Relaxed structures from a DFT study of S substituting for Ti at the coincidence interface of C54 TiSi2(001) with bcc Ta(110)

They can include metastable forms and reference structures, such as a clean host or a free molecule. Learned potentials proposed many of the starting structures, and made any amorphous part.

A periodic cell (SSi72Ta60Ti35), relaxed in r2SCAN with the first 33 atoms held:
168
Lattice="7.1153 4.1324 0 -7.2 12.3972 0 -0.6965 -0.1469 22.2986" pbc="T T T"
Ta 2.035 4.507 18.835
Ta 0.564 1.54 19.219
Ta -2.115 6.433 19.221
Ta 0.659 7.025 19.24
Ta 3.507 7.469 19.218
Ta -0.79 9.544 19.167
Ta -2.353 11.867 19.162
Ta -3.794 14.383 19.241
Ta -1.022 14.981 19.207
Ta -0.773 4.052 19.287
Ta 4.842 4.965 19.277
Ta -3.633 8.828 19.296
Ta 0.491 12.584 19.294
Ta 2.095 10.055 19.424
Ta -5.242 11.346 19.424
Si 4.44 3.232 21.324
Si -0.367 5.791 21.334
Si -2.848 10.268 21.32
Si -0.292 11.151 21.319
Si 2.057 1.671 21.457
Si -0.278 2.968 21.527
Ti 2.036 4.512 21.451
Si 4.355 6.055 21.519
Si -3.042 7.256 21.472
Si 2.013 7.353 21.452
Si -0.079 14.169 21.454
Ti -0.282 0.277 21.595
Ti -2.762 4.611 21.595
Ti -0.439 8.493 21.567
Ti -2.695 12.928 21.564
Ti -5.122 8.642 21.68
Si 1.973 9.988 21.915
Si -5.097 11.433 21.916
Si 3.978 3.995 1.298
Si 1.485 5.319 1.29
Ti -0.861 6.707 1.326
Ti -0.875 15.016 1.31
Ti 1.573 2.57 1.393
Si -0.776 3.959 1.379
Si 6.238 5.359 1.373
Ti 3.887 6.746 1.389
Si 1.532 8.117 1.367
Si -0.931 9.453 1.361
Si -0.804 12.282 1.359
Si -3.272 13.607 1.379
Si -3.208 8.126 1.484
Si 3.905 9.457 1.514
Ti -3.161 10.845 1.531
Ti 1.424 10.882 1.514
Si -5.636 12.267 1.519
Si 1.463 13.6 1.467
Ti -0.84 2.592 3.544
Ti 3.921 2.617 3.512
Si 1.584 4.003 3.49
Si 6.337 3.99 3.507
Si -0.895 5.326 3.517
Si 3.864 5.316 3.49
Ti 1.521 6.706 3.474
Si -0.836 8.128 3.501
Ti -0.863 10.872 3.524
Si -0.916 13.623 3.491
Si 1.518 1.227 3.59
Ti -3.216 6.719 3.6
Si 3.935 8.103 3.58
Si 1.488 9.432 3.555
Si -3.255 9.457 3.634
Ti -5.608 10.856 3.596
Si -3.22 12.29 3.584
Si 1.55 12.266 3.591
Ti 0.339 4.629 5.628
Ti 5.085 4.666 5.638
Si 2.73 6.05 5.616
Si 0.316 7.428 5.585
Si 0.367 10.21 5.641
Si -2.059 14.311 5.635
Si 0.376 1.935 5.704
Si -2.082 3.267 5.707
Si 2.691 3.278 5.661
Si -4.438 7.423 5.677
Ti -2.018 8.772 5.75
Ti 2.704 8.789 5.699
Si -4.395 10.19 5.717
Si -2.089 11.529 5.696
Si -6.867 11.554 5.669
Ti -4.454 12.929 5.718
Ti 0.309 12.956 5.656
Si -1.976 6.032 5.769
Si 0.249 6.091 7.593
Si 5.251 3.219 7.74
Ti 0.39 8.854 7.746
Ti 0.374 0.544 7.845
Si 2.731 1.957 7.832
Ti 2.502 4.694 7.793
Si 5.002 6.019 7.785
Si 2.565 7.329 7.815
Ti -4.219 8.775 7.803
Si 2.76 10.247 7.788
Si -4.435 11.514 7.849
Si 0.4 11.575 7.769
Ti -2.078 12.929 7.837
Si 0.184 14.367 7.791
Si 0.166 3.274 7.873
Si -1.876 10.228 7.869
Ti -2.155 4.64 7.982
Si -1.958 7.324 8.028
Si 3.93 3.818 9.562
Si -5.592 9.593 9.613
Ti 0.641 7.03 9.822
Si 2.718 8.787 9.803
Ti 1.313 2.263 9.936
Ti -3.038 11.11 9.943
Ti 1.612 11.053 9.934
Si 6.014 5.296 9.992
Ti 3.775 6.51 9.953
Si -0.632 12.196 9.973
Si -5.476 12.084 10.071
Si -3.434 13.721 10.075
Si -0.93 3.861 10.189
Si -0.628 9.464 10.165
Si -1.895 6.24 10.279
Si 1.826 4.745 10.445
Si -3.446 8.578 10.356
S -0.877 14.936 10.82
Ta 4.149 3.549 12.092
Ta 1.33 8.583 12.136
Ta -5.826 9.839 12.138
Ta -2.938 4.822 12.168
Ta -0.121 5.494 12.235
Ta -1.452 7.907 12.233
Ta -1.499 2.412 12.275
Ta -0.155 10.975 12.266
Ta -7.211 12.435 12.342
Ta -4.441 12.876 12.304
Ta -1.679 13.316 12.341
Ta 2.713 6.092 12.449
Ta -4.34 7.31 12.398
Ta 1.334 3.08 12.476
Ta -2.996 10.279 12.457
Ta -0.807 3.97 14.601
Ta 2.059 4.513 14.613
Ta 4.892 5.046 14.566
Ta -2.222 6.417 14.589
Ta 0.614 7.029 14.567
Ta 3.503 7.597 14.606
Ta -0.83 9.454 14.611
Ta 1.991 10.006 14.623
Ta -5.169 11.34 14.612
Ta 0.555 12.477 14.6
Ta -3.726 14.401 14.575
Ta -0.9 14.95 14.631
Ta 0.612 1.439 14.659
Ta -3.718 8.88 14.655
Ta -2.311 11.914 14.661
Ta 2.792 6.088 16.849
Ta -1.513 2.434 16.918
Ta 1.297 2.93 16.866
Ta 4.185 3.516 16.87
Ta -2.924 4.935 16.904
Ta -0.109 5.502 16.881
Ta -1.516 7.94 16.893
Ta 1.332 8.559 16.916
Ta -3.026 10.397 16.924
Ta -0.126 11 16.912
Ta -7.312 12.331 16.904
Ta -4.472 12.842 16.93
Ta -1.615 13.451 16.891
Ta -4.405 7.387 16.965
Ta -5.86 9.867 16.96

A periodic cell (SSi72Ta60Ti35), relaxed in r2SCAN with the first 33 atoms held:
168
Lattice="7.1153 4.1324 0 -7.2 12.3972 0 -0.6965 -0.1469 22.2986" pbc="T T T"
Ta 2.035 4.507 18.835
Ta 0.564 1.54 19.219
Ta -2.115 6.433 19.221
Ta 0.659 7.025 19.24
Ta 3.507 7.469 19.218
Ta -0.79 9.544 19.167
Ta -2.353 11.867 19.162
Ta -3.794 14.383 19.241
Ta -1.022 14.981 19.207
Ta -0.773 4.052 19.287
Ta 4.842 4.965 19.277
Ta -3.633 8.828 19.296
Ta 0.491 12.584 19.294
Ta 2.095 10.055 19.424
Ta -5.242 11.346 19.424
Si 4.44 3.232 21.324
Si -0.367 5.791 21.334
Si -2.848 10.268 21.32
Si -0.292 11.151 21.319
Si 2.057 1.671 21.457
Si -0.278 2.968 21.527
Ti 2.036 4.512 21.451
Si 4.355 6.055 21.519
Si -3.042 7.256 21.472
Si 2.013 7.353 21.452
Si -0.079 14.169 21.454
Ti -0.282 0.277 21.595
Ti -2.762 4.611 21.595
Ti -0.439 8.493 21.567
Ti -2.695 12.928 21.564
Ti -5.122 8.642 21.68
Si 1.973 9.988 21.915
Si -5.097 11.433 21.916
Si 3.966 3.985 1.31
Si 1.478 5.311 1.3
Ti -0.868 6.692 1.334
Ti -0.883 15.004 1.319
Ti 1.561 2.566 1.404
Si -0.786 3.951 1.387
Si 6.223 5.344 1.375
Ti 3.878 6.735 1.393
Si 1.525 8.104 1.377
Si -0.939 9.431 1.371
Si -0.811 12.265 1.362
Si -3.281 13.6 1.382
Si -3.211 8.11 1.485
Si 3.892 9.448 1.522
Ti -3.169 10.833 1.531
Ti 1.418 10.87 1.523
Si -5.641 12.256 1.521
Si 1.454 13.588 1.474
Ti 3.902 2.599 3.528
Si 1.549 3.995 3.527
Si 6.329 3.965 3.516
Si -0.91 5.312 3.543
Si 3.837 5.305 3.493
Ti 1.502 6.697 3.499
Si -0.842 8.1 3.519
Ti -0.885 10.854 3.535
Si -0.92 13.6 3.501
Si 1.492 1.215 3.59
Ti -0.861 2.575 3.553
Ti -3.253 6.714 3.614
Si 3.911 8.091 3.584
Si -3.28 9.439 3.63
Si 1.46 9.42 3.569
Ti -5.626 10.844 3.605
Si -3.235 12.268 3.585
Si 1.526 12.255 3.616
Ti 5.073 4.646 5.623
Si 2.709 6.044 5.648
Si 0.285 7.386 5.649
Si -2.076 14.227 5.63
Si 0.358 1.9 5.718
Si 2.663 3.254 5.671
Ti 0.311 4.644 5.717
Si -2.007 6.02 5.737
Si -4.474 7.423 5.736
Si 5.015 7.382 5.708
Ti -2.034 8.768 5.734
Ti 2.677 8.779 5.704
Si -4.383 10.154 5.734
Si 0.333 10.192 5.666
Si -6.882 11.507 5.707
Si -2.126 11.506 5.724
Ti -4.483 12.895 5.692
Ti 0.284 12.923 5.704
Si 5.153 3.189 7.643
Si 2.739 1.905 7.827
Ti 2.53 4.673 7.804
Si 5.063 6.005 7.778
Si 0.228 6.11 7.78
Si 2.584 7.328 7.824
Ti 0.32 8.86 7.796
Si 2.726 10.193 7.808
Si -4.424 11.479 7.81
Si 0.306 11.54 7.843
Si 0.357 14.279 7.846
Ti 0.375 0.471 7.888
Si 0.203 3.236 7.914
Si -2.126 7.335 7.899
Si -2.009 10.234 7.884
Ti -2.061 12.905 7.934
Ti -2.158 4.599 7.954
Ti -4.363 8.793 7.978
Si 4.027 3.93 9.55
Si 2.94 8.76 9.842
Ti 0.933 7.124 9.929
Ti -0.978 15.037 9.883
Ti 1.444 2.309 9.95
Ti 3.87 6.486 9.953
Ti 1.533 10.748 9.96
Si -0.014 12.732 10.034
Si 6.112 5.211 10.119
Si -1.415 6.1 10.075
Si -5.773 12.075 10.121
Si -3.308 13.892 10.128
Si -0.919 3.74 10.175
Si -3.178 7.917 10.174
Si -0.642 9.336 10.239
S -4.378 10.136 10.167
Si -2.198 11.759 10.265
Si 1.932 4.757 10.482
Ta 4.194 3.627 12.081
Ta -5.894 9.873 12.116
Ta -2.858 4.892 12.17
Ta -0.046 5.468 12.248
Ta -1.459 7.844 12.189
Ta 1.375 8.62 12.201
Ta -2.95 10.274 12.21
Ta -0.157 11.046 12.201
Ta -1.449 2.436 12.332
Ta -7.217 12.361 12.317
Ta -4.405 12.923 12.274
Ta -1.598 13.495 12.258
Ta -4.398 7.351 12.395
Ta 1.392 3.064 12.494
Ta 2.773 6.158 12.463
Ta -2.278 11.912 14.549
Ta -0.771 3.983 14.62
Ta 2.089 4.518 14.633
Ta 4.914 5.054 14.582
Ta -2.206 6.437 14.576
Ta 0.633 7.041 14.571
Ta 3.536 7.624 14.623
Ta -3.688 8.911 14.596
Ta -0.828 9.465 14.577
Ta 2.011 10.023 14.611
Ta -5.141 11.339 14.586
Ta 0.578 12.492 14.579
Ta -3.699 14.398 14.557
Ta -0.87 14.951 14.588
Ta 0.634 1.42 14.662
Ta -1.498 2.437 16.927
Ta 1.317 2.923 16.865
Ta 4.2 3.508 16.869
Ta -2.913 4.949 16.91
Ta -0.096 5.51 16.881
Ta 2.809 6.093 16.859
Ta -4.399 7.4 16.946
Ta -1.51 7.954 16.876
Ta 1.343 8.574 16.917
Ta -5.84 9.864 16.944
Ta -3.009 10.395 16.884
Ta -0.124 11.002 16.899
Ta -7.296 12.326 16.905
Ta -4.45 12.831 16.915
Ta -1.597 13.439 16.858

A periodic cell (Si72Ta60Ti36), relaxed in r2SCAN with the first 33 atoms held:
168
Lattice="7.1153 4.1324 0 -7.2 12.3972 0 -0.6965 -0.1469 22.2986" pbc="T T T"
Ta 2.035 4.507 18.835
Ta 0.564 1.54 19.219
Ta -2.115 6.433 19.221
Ta 0.659 7.025 19.24
Ta 3.507 7.469 19.218
Ta -0.79 9.544 19.167
Ta -2.353 11.867 19.162
Ta -3.794 14.383 19.241
Ta -1.022 14.981 19.207
Ta -0.773 4.052 19.287
Ta 4.842 4.965 19.277
Ta -3.633 8.828 19.296
Ta 0.491 12.584 19.294
Ta 2.095 10.055 19.424
Ta -5.242 11.346 19.424
Si 4.44 3.232 21.324
Si -0.367 5.791 21.334
Si -2.848 10.268 21.32
Si -0.292 11.151 21.319
Si 2.057 1.671 21.457
Si -0.278 2.968 21.527
Ti 2.036 4.512 21.451
Si 4.355 6.055 21.519
Si -3.042 7.256 21.472
Si 2.013 7.353 21.452
Si -0.079 14.169 21.454
Ti -0.282 0.277 21.595
Ti -2.762 4.611 21.595
Ti -0.439 8.493 21.567
Ti -2.695 12.928 21.564
Ti -5.122 8.642 21.68
Si 1.973 9.988 21.915
Si -5.097 11.433 21.916
Si 3.982 3.995 1.307
Si 1.489 5.321 1.297
Ti -0.859 6.704 1.329
Ti -0.869 15.019 1.319
Ti 1.575 2.572 1.398
Si -0.774 3.959 1.379
Si 6.236 5.353 1.379
Ti 3.889 6.746 1.392
Si 1.535 8.115 1.375
Si -0.928 9.444 1.366
Si -0.8 12.28 1.355
Si -3.27 13.612 1.384
Si -3.204 8.124 1.484
Si 3.903 9.458 1.518
Ti -3.157 10.846 1.529
Ti 1.426 10.88 1.52
Si -5.63 12.271 1.518
Si 1.469 13.601 1.47
Ti -0.835 2.593 3.547
Ti 3.937 2.612 3.531
Si 1.589 4 3.501
Si 6.361 3.983 3.524
Si -0.894 5.332 3.532
Si 3.87 5.319 3.496
Ti 1.525 6.709 3.492
Si -0.829 8.124 3.51
Ti -0.856 10.871 3.52
Si -0.898 13.614 3.499
Si 1.526 1.224 3.593
Ti -3.22 6.721 3.606
Si 3.934 8.105 3.584
Si 1.482 9.433 3.568
Si -3.253 9.454 3.629
Ti -5.605 10.861 3.592
Si -3.207 12.29 3.586
Si 1.553 12.272 3.601
Ti 0.353 4.649 5.647
Ti 5.108 4.675 5.638
Si 2.741 6.067 5.64
Si 0.309 7.432 5.615
Si -2.048 14.249 5.647
Si 0.388 1.93 5.696
Si -2.073 3.282 5.71
Si 2.701 3.277 5.665
Si -4.445 7.414 5.69
Ti 2.701 8.794 5.71
Si -4.376 10.196 5.709
Si 0.35 10.22 5.675
Si -6.84 11.502 5.715
Si -2.081 11.52 5.705
Ti -4.45 12.896 5.724
Ti 0.321 12.948 5.692
Si -1.975 6.031 5.764
Ti -2.024 8.779 5.752
Si 0.293 6.109 7.641
Si 5.205 3.218 7.668
Ti 0.368 0.546 7.83
Si 2.778 1.923 7.819
Ti 2.565 4.704 7.8
Si 5.087 6.047 7.793
Si 2.594 7.352 7.842
Ti -4.32 8.743 7.797
Ti 0.337 8.872 7.792
Si 2.753 10.223 7.808
Si 0.302 11.575 7.848
Si 0.213 3.287 7.866
Si -1.961 10.28 7.874
Si -4.319 11.472 7.857
Ti -2.021 12.941 7.948
Si 0.408 14.248 7.878
Ti -2.125 4.641 7.99
Si -2.03 7.345 8.019
Si 4.069 4.002 9.572
Si 2.83 8.82 9.849
Ti 1.514 2.503 9.885
Ti 0.761 7.054 9.869
Ti 1.577 10.97 9.946
Ti -0.901 15.088 9.907
Ti 3.882 6.57 9.977
Ti -5.011 10.203 9.965
Si -0.947 1.152 10.11
Si -5.875 12.48 10.105
Si -0.167 12.72 10.096
Si -3.284 13.984 10.126
Si -0.871 3.853 10.205
Si -3.238 8.364 10.179
Si -0.569 9.371 10.223
Si -2.608 11.681 10.222
Si -1.786 6.167 10.251
Si 1.952 4.849 10.492
Ta 4.125 3.575 12.095
Ta -2.9 4.853 12.223
Ta -0.081 5.492 12.245
Ta -1.445 7.894 12.21
Ta 1.358 8.613 12.167
Ta -3.052 10.24 12.238
Ta -0.2 10.998 12.22
Ta -4.451 12.847 12.21
Ta -1.464 2.432 12.33
Ta -4.354 7.348 12.335
Ta -6.023 9.694 12.32
Ta -7.281 12.3 12.335
Ta -1.702 13.423 12.255
Ta 1.353 3.061 12.468
Ta 2.751 6.157 12.497
Ta 0.605 1.409 14.636
Ta -0.787 3.981 14.62
Ta 2.059 4.508 14.625
Ta 4.882 5.046 14.583
Ta -2.221 6.435 14.591
Ta 0.616 7.045 14.573
Ta 3.517 7.624 14.638
Ta -3.725 8.882 14.618
Ta -0.852 9.462 14.581
Ta 1.991 10.019 14.609
Ta -5.171 11.325 14.62
Ta -2.339 11.888 14.582
Ta 0.529 12.46 14.607
Ta -3.743 14.376 14.554
Ta -0.926 14.928 14.609
Ta -1.51 2.435 16.931
Ta 1.301 2.919 16.859
Ta 4.183 3.504 16.865
Ta -2.923 4.944 16.916
Ta -0.105 5.506 16.884
Ta 2.797 6.084 16.857
Ta -1.519 7.952 16.878
Ta 1.334 8.569 16.921
Ta -3.033 10.391 16.898
Ta -0.142 10.996 16.903
Ta -7.318 12.326 16.906
Ta -4.476 12.83 16.922
Ta -1.636 13.439 16.878
Ta -4.407 7.39 16.958
Ta -5.863 9.862 16.96

A periodic cell (SSi72Ta60Ti35), relaxed in r2SCAN with the first 33 atoms held:
168
Lattice="7.1153 4.1324 0 -7.2 12.3972 0 -0.6965 -0.1469 22.2986" pbc="T T T"
Ta 2.035 4.507 18.835
Ta 0.564 1.54 19.219
Ta -2.115 6.433 19.221
Ta 0.659 7.025 19.24
Ta 3.507 7.469 19.218
Ta -0.79 9.544 19.167
Ta -2.353 11.867 19.162
Ta -3.794 14.383 19.241
Ta -1.022 14.981 19.207
Ta -0.773 4.052 19.287
Ta 4.842 4.965 19.277
Ta -3.633 8.828 19.296
Ta 0.491 12.584 19.294
Ta 2.095 10.055 19.424
Ta -5.242 11.346 19.424
Si 4.44 3.232 21.324
Si -0.367 5.791 21.334
Si -2.848 10.268 21.32
Si -0.292 11.151 21.319
Si 2.057 1.671 21.457
Si -0.278 2.968 21.527
Ti 2.036 4.512 21.451
Si 4.355 6.055 21.519
Si -3.042 7.256 21.472
Si 2.013 7.353 21.452
Si -0.079 14.169 21.454
Ti -0.282 0.277 21.595
Ti -2.762 4.611 21.595
Ti -0.439 8.493 21.567
Ti -2.695 12.928 21.564
Ti -5.122 8.642 21.68
Si 1.973 9.988 21.915
Si -5.097 11.433 21.916
Si 3.968 3.975 1.309
Si 1.478 5.299 1.299
Ti -0.87 6.684 1.33
Ti -0.884 14.997 1.321
Ti 1.561 2.555 1.406
Si -0.785 3.938 1.384
Si 6.225 5.335 1.376
Ti 3.877 6.724 1.39
Si 1.523 8.095 1.373
Si -0.941 9.427 1.363
Si -0.81 12.261 1.358
Si -3.282 13.593 1.385
Si -3.216 8.11 1.483
Si 3.895 9.436 1.514
Ti -3.17 10.83 1.533
Ti 1.416 10.864 1.518
Si -5.64 12.25 1.526
Si 1.456 13.585 1.472
Ti 3.912 2.59 3.532
Si 1.564 3.98 3.526
Si 6.334 3.959 3.52
Si -0.896 5.296 3.535
Si 3.844 5.291 3.491
Ti 1.511 6.686 3.493
Si -0.835 8.092 3.507
Ti -0.881 10.847 3.526
Si -0.919 13.592 3.503
Si 1.506 1.203 3.608
Ti -0.848 2.563 3.552
Ti -3.238 6.698 3.594
Si 3.919 8.078 3.576
Si -3.279 9.437 3.63
Si 1.464 9.41 3.558
Ti -5.622 10.838 3.61
Si 1.527 12.249 3.601
Si -3.237 12.266 3.593
Ti 5.071 4.633 5.627
Si 2.713 6.026 5.644
Si 0.287 7.366 5.635
Si -2.074 14.214 5.639
Si 0.361 1.881 5.725
Si 2.666 3.219 5.68
Ti 0.323 4.616 5.703
Si -2 5.981 5.717
Si -4.473 7.373 5.676
Si 5.019 7.367 5.698
Ti -2.034 8.736 5.72
Ti 2.674 8.75 5.691
Si -4.388 10.163 5.732
Si 0.324 10.18 5.667
Si -2.11 11.508 5.712
Ti -4.479 12.858 5.739
Ti 0.294 12.913 5.7
Si 0.228 15.632 5.706
Si 5.146 3.179 7.645
Si 0.262 6.086 7.745
Ti 2.546 4.656 7.8
Si 5.068 6.014 7.774
Si 2.599 7.319 7.823
Ti -4.305 8.696 7.806
Ti 0.343 8.832 7.778
Si -2.004 10.204 7.824
Si 2.744 10.182 7.786
Si 0.255 11.518 7.839
Si 0.382 14.27 7.828
Ti 0.366 0.467 7.894
Si 2.752 1.858 7.851
Si 0.218 3.221 7.921
Ti -2.139 4.582 7.946
Si -2.08 7.269 7.889
Si -4.377 11.399 7.969
Ti -2.032 12.899 7.968
Si 4.073 4.004 9.557
Si 2.926 8.814 9.83
Ti 0.938 7.082 9.915
Ti 1.553 10.876 9.924
Ti -0.925 15.076 9.868
Ti 1.448 2.277 9.965
Ti 3.866 6.521 9.958
Si -4.903 9.59 9.978
Si -1.006 1.125 10.12
Si -1.493 6.102 10.099
Si -3.054 8.123 10.084
Si -5.648 11.984 10.148
Si -0.088 12.737 10.101
Si -3.249 14.035 10.146
Si -0.885 3.764 10.182
Si -0.513 9.283 10.212
Si 1.935 4.748 10.476
S -2.418 11.779 10.667
Ta 4.204 3.676 12.099
Ta -2.879 4.919 12.173
Ta -0.059 5.493 12.24
Ta -1.453 7.873 12.173
Ta 1.376 8.647 12.187
Ta -5.96 9.947 12.206
Ta -0.202 11.015 12.209
Ta -1.461 2.467 12.337
Ta -4.395 7.425 12.304
Ta -3.081 10.222 12.282
Ta -7.212 12.439 12.315
Ta -4.394 12.947 12.256
Ta -1.593 13.54 12.283
Ta 1.389 3.09 12.487
Ta 2.752 6.177 12.459
Ta -0.779 4.008 14.618
Ta 2.079 4.543 14.632
Ta 4.905 5.087 14.586
Ta -2.22 6.449 14.566
Ta 0.623 7.062 14.569
Ta 3.522 7.649 14.623
Ta -3.73 8.89 14.625
Ta -0.853 9.477 14.561
Ta 2.001 10.05 14.586
Ta -5.142 11.369 14.611
Ta -2.306 11.92 14.599
Ta 0.535 12.497 14.602
Ta -3.7 14.426 14.565
Ta -0.879 14.995 14.611
Ta 0.63 1.454 14.66
Ta -1.509 2.456 16.928
Ta 1.31 2.941 16.865
Ta 4.198 3.525 16.868
Ta -2.921 4.96 16.907
Ta -0.1 5.521 16.883
Ta 2.801 6.106 16.86
Ta -4.409 7.401 16.946
Ta -1.513 7.958 16.87
Ta 1.339 8.579 16.913
Ta -3.021 10.4 16.899
Ta -0.137 11.003 16.898
Ta -7.302 12.344 16.908
Ta -4.455 12.845 16.921
Ta -1.61 13.452 16.873
Ta -5.854 9.872 16.951

A slab (SSi72Ta60Ti35), relaxed in r2SCAN with the first 33 atoms held:
168
Lattice="7.1153 4.1324 0 -7.2 12.3972 0 0 0 33.49" pbc="T T F"
Ta 2.035 4.507 12.971
Ta -0.79 9.544 13.303
Ta -2.353 11.867 13.297
Ta -1.022 14.981 13.343
Ta 0.564 1.54 13.354
Ta 3.406 1.986 13.377
Ta -0.773 4.052 13.422
Ta 4.842 4.965 13.412
Ta -2.115 6.433 13.356
Ta 0.659 7.025 13.376
Ta 3.507 7.469 13.354
Ta -3.633 8.828 13.431
Ta 0.491 12.584 13.43
Ta 2.095 10.055 13.56
Ta -5.242 11.346 13.56
Si 4.44 3.232 15.46
Si -0.367 5.791 15.47
Si -2.848 10.268 15.456
Si -0.292 11.151 15.455
Si 2.057 1.671 15.593
Ti 2.036 4.512 15.587
Si -3.042 7.256 15.608
Si 2.013 7.353 15.588
Si -0.079 14.169 15.589
Si -0.278 2.968 15.663
Ti 6.833 4.409 15.73
Si 4.355 6.055 15.655
Ti -0.439 8.493 15.702
Ti 4.353 8.743 15.731
Ti -2.695 12.928 15.699
Ti 1.993 12.774 15.815
Si 1.973 9.988 16.05
Si -5.097 11.433 16.051
S 0.604 7.019 4.861
Ta 1.332 2.94 6.514
Ta 4.175 3.532 6.491
Ta -0.142 5.386 6.479
Ta 2.735 6.031 6.455
Ta 5.586 6.55 6.509
Ta -1.536 7.968 6.477
Ta 1.343 8.627 6.505
Ta 4.158 9.089 6.543
Ta -3.01 10.425 6.524
Ta 2.71 11.573 6.529
Ta -4.445 12.887 6.534
Ta -1.585 13.461 6.535
Ta 1.267 14.014 6.541
Ta -0.178 16.45 6.518
Ta -0.166 11.022 6.553
Ta 0.599 1.45 8.728
Ta 3.456 2.011 8.716
Ta -0.838 3.935 8.733
Ta 2.026 4.504 8.664
Ta 4.871 5.047 8.698
Ta -2.229 6.457 8.735
Ta 0.604 7.008 8.702
Ta 3.449 7.547 8.712
Ta -0.829 9.482 8.732
Ta -2.303 11.935 8.745
Ta -3.689 8.921 8.759
Ta 2.039 10.067 8.788
Ta -5.157 11.377 8.772
Ta 0.566 12.511 8.78
Ta -0.902 14.967 8.751
Ta 1.274 2.932 10.988
Ta 4.16 3.528 11.012
Ta 6.999 4.079 11.049
Ta -0.102 5.491 11.013
Ta 2.771 6.092 10.986
Ta -1.52 7.944 11.035
Ta 4.182 9.07 11.039
Ta -1.607 13.462 11.039
Ta 5.58 6.566 11.052
Ta 1.335 8.558 11.071
Ta -3.009 10.411 11.058
Ta -0.119 10.99 11.056
Ta 2.715 11.54 11.11
Ta -4.466 12.854 11.069
Ta 1.269 14.019 11.115
Si 3.284 3.848 17.728
Si 0.795 5.184 17.733
Ti 0.88 2.428 17.821
Si -1.467 3.824 17.808
Si 5.548 5.215 17.799
Ti -1.553 6.561 17.765
Ti 3.198 6.604 17.824
Si 0.842 7.968 17.815
Si -1.629 9.291 17.815
Si -1.504 12.118 17.803
Si -3.97 13.45 17.812
Ti -1.572 14.861 17.753
Si -3.899 7.971 17.915
Si -6.336 12.114 17.945
Si 0.764 13.441 17.904
Si 3.206 9.312 17.953
Ti -3.861 10.685 17.96
Ti 0.728 10.726 17.96
Ti 3.24 2.464 19.934
Si 5.649 3.847 19.933
Si 0.885 3.861 19.922
Si 3.184 5.174 19.923
Ti 0.826 6.565 19.945
Si -1.607 13.463 19.938
Si 0.838 1.082 19.994
Si -1.589 5.186 19.954
Ti 5.588 6.586 19.959
Si -1.509 7.96 19.964
Si 3.236 7.953 20.015
Si 0.782 9.281 20.02
Ti -1.558 10.707 19.991
Ti 3.187 10.706 20.041
Si -3.906 12.133 20.003
Si 0.845 12.111 20.044
Ti 0.816 14.841 20.021
Si -3.959 9.299 20.063
Si -0.302 1.792 22.075
Si 2.01 3.14 22.053
Ti -0.326 4.525 22.071
Ti 4.413 4.524 22.07
Si 2.089 5.92 22.051
Si -0.394 7.247 22.138
Si 4.384 7.275 22.128
Ti 2.026 8.652 22.137
Si -2.794 11.386 22.124
Si 1.949 11.388 22.144
Ti -5.154 12.776 22.105
Ti -0.398 12.78 22.118
Si -2.746 14.169 22.076
Si -0.454 15.514 22.078
Si -2.658 5.91 22.161
Ti -2.728 8.618 22.163
Si -5.091 10.033 22.152
Si -0.341 10 22.158
Si 2.048 1.81 24.207
Si -0.368 3.142 24.215
Si 4.367 3.125 24.208
Ti 2.074 4.52 24.201
Ti 6.794 4.509 24.178
Si -0.138 5.883 24.213
Si 4.481 5.902 24.226
Si -0.401 11.387 24.246
Si -0.343 14.193 24.232
Si -2.893 7.223 24.322
Si 1.993 7.198 24.259
Ti 4.358 8.648 24.341
Si -2.758 10.03 24.277
Si 2.067 10.074 24.284
Si -5.195 11.412 24.277
Ti -2.775 12.812 24.254
Ti 1.981 12.79 24.294
Ti -0.334 8.62 24.396
Si -1.468 6.446 26.054
Si 1.937 8.576 26.234
Si -1.385 3.779 26.343
Si 5.611 5.108 26.339
Si -4.112 13.576 26.32
Ti -1.628 14.822 26.332
Ti 0.808 2.458 26.368
Si 3.251 3.76 26.38
Ti 3.321 6.472 26.395
Si -1.65 9.671 26.401
Ti -3.922 10.83 26.398
Ti 0.812 10.825 26.391
Si -6.383 12.132 26.378
Si -1.426 12.162 26.357
Si 0.746 13.62 26.44
Si 1.167 5.036 26.601
Si -4.329 8.317 26.789
